Relaxed structures: PtSeTe on WSSe

In the stack, the two sheets are strained by up to about 3% to share a cell.

The stack (Pt3S4Se7Te3W4), relaxed in r2SCAN+rVV10:
21
Lattice="6.5574 0 0 -3.2787 5.6789 0 0 0 23.6992" pbc="T T F"
S 0.001 1.893 7.013
S 3.279 1.893 7.015
S -1.639 4.732 7.014
S 1.639 4.733 7.014
W 3.277 0.001 8.529
W -1.639 2.839 8.529
W 1.641 2.84 8.528
W -3.279 5.678 8.528
Se 0.004 1.892 10.211
Se 3.28 1.893 10.22
Se -1.641 4.73 10.217
Se 1.636 4.735 10.214
Te 2.499 0.173 13.945
Te 2.499 3.951 13.947
Te -0.789 2.064 13.95
Pt 0.31 0.17 15.391
Pt 3.588 2.063 15.396
Pt 0.31 3.956 15.392
Se 4.682 0.169 16.723
Se 1.401 2.063 16.723
Se -1.875 3.957 16.722
